Relaxed structures from a DFT study of gaseous AlH2(NHtBu); name: (tert-butylamido)dihydridoaluminium

They can include metastable forms and fragments. An ion may have rearranged or come apart. Learned potentials proposed many of the starting structures.

The neutral form of AlH2(NHtBu) (1 Al, 4 C, 12 H and 1 N atoms, singlet), relaxed in ωB97X-D3(BJ):
18
pbc="F F F"
Al 2.452 0.75 -0.583
H 3.911 0.489 -0.018
H 2.176 1.686 -1.827
C -0.731 -1.597 -0.12
C -0.303 -0.144 0.138
C -0.724 0.732 -1.044
C -0.971 0.369 1.424
N 1.156 -0.083 0.288
H -1.825 -1.681 -0.218
H -0.415 -2.248 0.713
H -0.265 -1.976 -1.043
H -0.257 0.385 -1.979
H -1.817 0.701 -1.176
H -0.429 1.781 -0.884
H -2.07 0.318 1.352
H -0.681 1.413 1.617
H -0.66 -0.237 2.291
H 1.453 -0.655 1.07

The cation of AlH2(NHtBu) (1 Al, 4 C, 12 H and 1 N atoms, charge +1, doublet), relaxed in ωB97X-D3(BJ):
18
pbc="F F F"
Al 2.226 0.806 -0.796
H 2.798 -0.28 -1.762
H 2.389 2.34 -0.559
C -0.539 -1.641 0.025
C -0.267 -0.127 0.22
C -0.461 0.65 -1.087
C -1.13 0.435 1.364
N 1.134 -0.003 0.57
H -1.598 -1.763 -0.245
H -0.352 -2.201 0.954
H 0.082 -2.061 -0.78
H 0.194 0.256 -1.895
H -1.48 0.533 -1.481
H -0.296 1.732 -0.944
H -2.191 0.336 1.088
H -0.913 1.498 1.541
H -0.966 -0.127 2.297
H 1.372 -0.384 1.487

The anion of AlH2(NHtBu) (1 Al, 4 C, 12 H and 1 N atoms, charge -1, doublet), relaxed in ωB97X-D3(BJ):
18
pbc="F F F"
Al 0.392 -2.482 0.88
H 0.429 -3.285 -0.543
H 1.52 -3.006 1.943
C 0.896 1.514 -0.45
C -0.033 0.351 -0.048
C -1.189 0.911 0.807
C -0.613 -0.285 -1.318
N 0.725 -0.659 0.673
H 1.343 1.974 0.449
H 1.718 1.136 -1.079
H 0.355 2.303 -1.004
H -1.782 1.67 0.264
H -0.792 1.379 1.725
H -1.853 0.087 1.113
H -1.294 -1.111 -1.058
H -1.172 0.458 -1.914
H 0.196 -0.707 -1.934
H 1.153 -0.248 1.495
